Relaxed structures from a DFT study of the surface groups on α-cristobalite SiO2(101) with 4.9 Si-CH3 per nm²

They can include metastable forms, forms that only their symmetry keeps from distorting, and reference structures, such as a clean host or a free molecule. Many lattices were held, and may come from another functional. Learned potentials proposed many of the starting structures, and made any amorphous part.

A slab (8 C, 32 H, 56 O and 32 Si atoms), relaxed in r2SCAN+rVV10 with the first 40 atoms held:
128
Lattice="12.8567 0 0 -2.0524 12.6918 0 0 0 19" pbc="T T F"
H 7.08 2.814 4.75
H 3.353 5.987 4.75
H -0.375 9.16 4.75
H 8.755 12.333 4.75
H 1.73 0.184 5.224
H 10.859 3.357 5.224
H 7.132 6.53 5.224
H 3.405 9.703 5.224
O 5.86 1.102 6.082
Si 6.589 2.542 6.105
O 2.133 4.275 6.082
Si 2.862 5.715 6.105
O 11.262 7.448 6.082
Si -0.866 8.888 6.105
O 7.535 10.621 6.082
Si 8.264 12.061 6.105
O 9.266 0.518 6.524
O 5.539 3.691 6.524
O 1.812 6.864 6.524
O 10.941 10.037 6.524
Si 2.254 0.294 6.593
O 0 2.816 6.648
Si 11.383 3.467 6.593
O 9.129 5.989 6.648
Si 7.656 6.64 6.593
O 5.402 9.162 6.648
Si 3.929 9.813 6.593
O 1.675 12.335 6.648
O 2.383 1.84 7.04
O 11.512 5.013 7.04
O 7.785 8.186 7.04
O 4.058 11.358 7.04
Si 5.232 0.017 7.095
Si 1.505 3.19 7.095
Si 10.634 6.363 7.095
Si 6.907 9.536 7.095
O 7.806 2.577 7.164
O 4.078 5.75 7.164
O 0.351 8.923 7.164
O 9.48 12.096 7.164
Si 9.103 1.72 7.592
O 10.409 2.673 7.617
Si 5.376 4.893 7.592
O 6.681 5.846 7.617
Si 1.649 8.066 7.592
O 2.954 9.019 7.617
Si 10.778 11.239 7.592
O -0.773 12.192 7.617
O 5.276 0.633 8.592
O 1.549 3.806 8.592
O 10.679 6.979 8.592
O 6.951 10.152 8.592
O 8.89 1.121 9.072
O 5.163 4.294 9.072
O 1.435 7.467 9.072
O 10.565 10.64 9.072
Si 4.743 0.362 10.09
O 0.261 2.108 10.115
Si 1.016 3.535 10.09
O 9.391 5.281 10.113
Si 10.145 6.707 10.09
O 5.664 8.454 10.114
Si 6.418 9.88 10.09
O 1.937 11.627 10.112
Si 9.542 1.272 10.541
O 3.71 1.527 10.515
Si 5.815 4.445 10.541
O -0.017 4.701 10.514
Si 2.088 7.619 10.541
O 9.112 7.873 10.515
Si -1.639 10.792 10.541
O 5.385 11.046 10.514
O 11.005 0.589 10.571
O 7.278 3.763 10.572
O 3.551 6.935 10.572
O -0.176 10.109 10.572
O 9.698 2.824 10.975
O 5.97 5.998 10.975
O 2.243 9.171 10.975
O -1.484 12.344 10.975
Si 12.494 0.98 11.099
Si 8.768 4.153 11.098
Si 5.04 7.326 11.099
Si 1.313 10.499 11.098
O 5.956 0.394 11.164
O 2.229 3.568 11.163
O 11.358 6.74 11.164
O 7.631 9.913 11.164
O 8.572 0.524 11.592
Si 3.547 2.723 11.604
O 4.846 3.697 11.592
Si -0.18 5.896 11.604
O 1.118 6.871 11.592
Si 8.949 9.069 11.604
O 10.248 10.043 11.592
Si 5.222 12.241 11.604
C 8.688 4.725 12.85
C 1.233 11.072 12.849
C 12.412 1.549 12.852
C 4.96 7.895 12.851
H 11.578 2.245 12.972
H 7.869 5.439 12.964
H 4.126 8.592 12.972
H 0.414 11.786 12.963
H 0.464 2.06 13.175
H 9.607 5.215 13.177
H 5.869 8.406 13.173
H 2.152 11.563 13.177
C 3.375 2.088 13.323
C -0.349 5.257 13.322
C 8.778 8.433 13.323
C 5.053 11.603 13.322
H 2.564 1.365 13.422
H 11.708 4.521 13.417
H 7.968 7.709 13.422
H 4.252 10.868 13.417
H 12.239 0.701 13.52
H 8.493 3.88 13.517
H 4.787 7.047 13.52
H 1.037 10.228 13.517
H 4.302 1.595 13.627
H 0.586 4.778 13.627
H 9.707 7.941 13.627
H 5.986 11.123 13.628
H 3.189 2.909 14.02
H -0.549 6.074 14.02
H 8.592 9.254 14.021
H 4.852 12.42 14.02

A slab (8 C, 32 H, 56 O and 32 Si atoms), relaxed in rev-vdW-DF2 with the first 40 atoms held:
128
Lattice="12.8567 0 0 -2.0524 12.6918 0 0 0 19" pbc="T T F"
H 7.08 2.814 4.75
H 3.353 5.987 4.75
H -0.375 9.16 4.75
H 8.755 12.333 4.75
H 1.73 0.184 5.224
H 10.859 3.357 5.224
H 7.132 6.53 5.224
H 3.405 9.703 5.224
O 5.86 1.102 6.082
Si 6.589 2.542 6.105
O 2.133 4.275 6.082
Si 2.862 5.715 6.105
O 11.262 7.448 6.082
Si -0.866 8.888 6.105
O 7.535 10.621 6.082
Si 8.264 12.061 6.105
O 9.266 0.518 6.524
O 5.539 3.691 6.524
O 1.812 6.864 6.524
O 10.941 10.037 6.524
Si 2.254 0.294 6.593
O 0 2.816 6.648
Si 11.383 3.467 6.593
O 9.129 5.989 6.648
Si 7.656 6.64 6.593
O 5.402 9.162 6.648
Si 3.929 9.813 6.593
O 1.675 12.335 6.648
O 2.383 1.84 7.04
O 11.512 5.013 7.04
O 7.785 8.186 7.04
O 4.058 11.358 7.04
Si 5.232 0.017 7.095
Si 1.505 3.19 7.095
Si 10.634 6.363 7.095
Si 6.907 9.536 7.095
O 7.806 2.577 7.164
O 4.078 5.75 7.164
O 0.351 8.923 7.164
O 9.48 12.096 7.164
Si 9.104 1.715 7.612
O 10.418 2.674 7.649
Si 5.377 4.888 7.612
O 6.691 5.846 7.649
Si 1.65 8.061 7.612
O 2.964 9.02 7.649
Si 10.779 11.234 7.612
O -0.763 12.192 7.649
O 5.282 0.644 8.604
O 1.554 3.817 8.604
O 10.684 6.99 8.604
O 6.956 10.163 8.604
O 8.875 1.1 9.098
O 5.147 4.273 9.098
O 1.42 7.446 9.098
O 10.55 10.619 9.097
Si 4.734 0.366 10.11
O 0.259 2.096 10.126
Si 1.007 3.539 10.11
O 9.389 5.268 10.124
Si 10.137 6.712 10.11
O 5.661 8.441 10.125
Si 6.409 9.885 10.11
O 1.935 11.614 10.124
O 3.677 1.529 10.533
O -0.05 4.702 10.533
O 9.079 7.875 10.533
O 5.352 11.048 10.533
O 11.015 0.533 10.586
Si 9.553 1.248 10.569
O 7.288 3.706 10.585
Si 5.826 4.421 10.569
O 3.561 6.879 10.586
Si 2.099 7.594 10.569
O -0.166 10.052 10.586
Si -1.629 10.767 10.569
O 9.743 2.809 11.007
O 6.016 5.982 11.007
O 2.288 9.155 11.007
O -1.439 12.327 11.007
Si 12.505 0.957 11.127
Si 8.778 4.131 11.127
Si 5.051 7.303 11.127
Si 1.324 10.477 11.127
O 5.938 0.415 11.215
O 2.211 3.588 11.214
O 11.34 6.761 11.215
O 7.613 9.934 11.214
O 8.578 0.518 11.647
Si 3.534 2.721 11.65
O 4.851 3.691 11.647
Si -0.194 5.894 11.65
O 1.124 6.864 11.647
O 10.253 10.037 11.647
Si 5.208 12.239 11.65
Si 8.936 9.066 11.65
C 12.4 1.518 12.893
C 8.674 4.693 12.891
C 4.947 7.865 12.892
C 1.219 11.04 12.891
H 11.573 2.237 13.004
H 7.853 5.419 13
H 4.119 8.583 13.004
H 0.399 11.766 13
H 0.466 2.005 13.241
H 9.601 5.171 13.243
H 5.87 8.352 13.241
H 2.146 11.517 13.243
C 3.368 2.079 13.38
C -0.358 5.25 13.379
C 8.771 8.425 13.38
C 5.044 11.597 13.379
H 12.194 0.656 13.548
H 2.559 1.342 13.482
H 8.457 3.832 13.546
H 11.694 4.508 13.479
H 4.74 7.002 13.548
H 7.962 7.687 13.482
H 1.002 10.179 13.546
H 4.239 10.854 13.48
H 4.311 1.597 13.685
H 0.587 4.773 13.684
H 9.714 7.942 13.684
H 5.989 11.119 13.685
H 3.172 2.91 14.078
H -0.56 6.079 14.078
H 8.574 9.255 14.078
H 4.842 12.425 14.078

A slab (8 C, 32 H, 56 O and 32 Si atoms), relaxed in PBEsol with the first 40 atoms held:
128
Lattice="12.8567 0 0 -2.0524 12.6918 0 0 0 19" pbc="T T F"
H 7.08 2.814 4.75
H 3.353 5.987 4.75
H -0.375 9.16 4.75
H 8.755 12.333 4.75
H 1.73 0.184 5.224
H 10.859 3.357 5.224
H 7.132 6.53 5.224
H 3.405 9.703 5.224
O 5.86 1.102 6.082
Si 6.589 2.542 6.105
O 2.133 4.275 6.082
Si 2.862 5.715 6.105
O 11.262 7.448 6.082
Si -0.866 8.888 6.105
O 7.535 10.621 6.082
Si 8.264 12.061 6.105
O 9.266 0.518 6.524
O 5.539 3.691 6.524
O 1.812 6.864 6.524
O 10.941 10.037 6.524
Si 2.254 0.294 6.593
O 0 2.816 6.648
Si 11.383 3.467 6.593
O 9.129 5.989 6.648
Si 7.656 6.64 6.593
O 5.402 9.162 6.648
Si 3.929 9.813 6.593
O 1.675 12.335 6.648
O 2.383 1.84 7.04
O 11.512 5.013 7.04
O 7.785 8.186 7.04
O 4.058 11.358 7.04
Si 5.232 0.017 7.095
Si 1.505 3.19 7.095
Si 10.634 6.363 7.095
Si 6.907 9.536 7.095
O 7.806 2.577 7.164
O 4.078 5.75 7.164
O 0.351 8.923 7.164
O 9.48 12.096 7.164
Si 9.106 1.719 7.607
O 10.416 2.675 7.638
Si 5.379 4.892 7.607
O 6.689 5.848 7.638
Si 1.652 8.065 7.607
O 2.962 9.021 7.638
Si 10.781 11.238 7.607
O -0.765 12.194 7.638
O 5.276 0.629 8.606
O 1.549 3.801 8.606
O 10.678 6.975 8.606
O 6.951 10.147 8.606
O 8.888 1.123 9.099
O 5.161 4.296 9.099
O 1.434 7.469 9.099
O 10.564 10.642 9.099
Si 4.744 0.356 10.115
O 0.262 2.096 10.145
Si 1.017 3.529 10.115
O 9.392 5.269 10.143
Si 10.147 6.702 10.115
O 5.664 8.442 10.144
Si 6.419 9.875 10.115
O 1.937 11.614 10.143
O 3.7 1.523 10.542
O -0.027 4.697 10.54
O 9.102 7.869 10.541
O 5.375 11.042 10.541
O 11.009 0.569 10.609
Si 9.546 1.269 10.577
O 7.282 3.742 10.61
Si 5.819 4.442 10.577
O 3.554 6.915 10.61
Si 2.091 7.615 10.577
O -0.173 10.088 10.61
Si -1.636 10.788 10.577
O 9.716 2.82 11.035
O 5.988 5.994 11.035
O 2.261 9.167 11.035
O -1.467 12.34 11.035
O 5.954 0.402 11.204
Si 12.496 0.976 11.152
O 2.227 3.576 11.203
Si 8.769 4.15 11.152
O 11.356 6.748 11.204
Si 5.041 7.322 11.152
O 7.629 9.921 11.204
Si 1.315 10.496 11.152
O 8.578 0.52 11.643
Si 3.546 2.715 11.647
O 4.851 3.693 11.642
Si -0.182 5.888 11.647
O 1.123 6.866 11.643
Si 8.948 9.061 11.647
O 10.253 10.039 11.642
Si 5.221 12.234 11.647
C 12.41 1.548 12.909
C 8.685 4.723 12.907
C 4.957 7.895 12.908
C 1.23 11.07 12.907
H 11.595 2.284 13.016
H 7.881 5.471 13.011
H 4.142 8.63 13.016
H 0.426 11.818 13.01
H 0.489 2.025 13.243
H 9.627 5.185 13.245
H 5.893 8.371 13.242
H 2.172 11.532 13.245
C 3.37 2.087 13.375
C -0.356 5.257 13.374
C 8.772 8.432 13.375
C 5.046 11.604 13.374
H 2.543 1.366 13.477
H 11.681 4.528 13.473
H 7.946 7.711 13.477
H 4.226 10.874 13.473
H 12.193 0.697 13.576
H 8.453 3.875 13.574
H 4.74 7.044 13.576
H 0.998 10.222 13.574
H 4.301 1.581 13.681
H 0.58 4.761 13.681
H 9.704 7.927 13.68
H 5.982 11.107 13.682
H 3.192 2.922 14.073
H -0.544 6.09 14.073
H 8.594 9.268 14.073
H 4.858 12.437 14.072
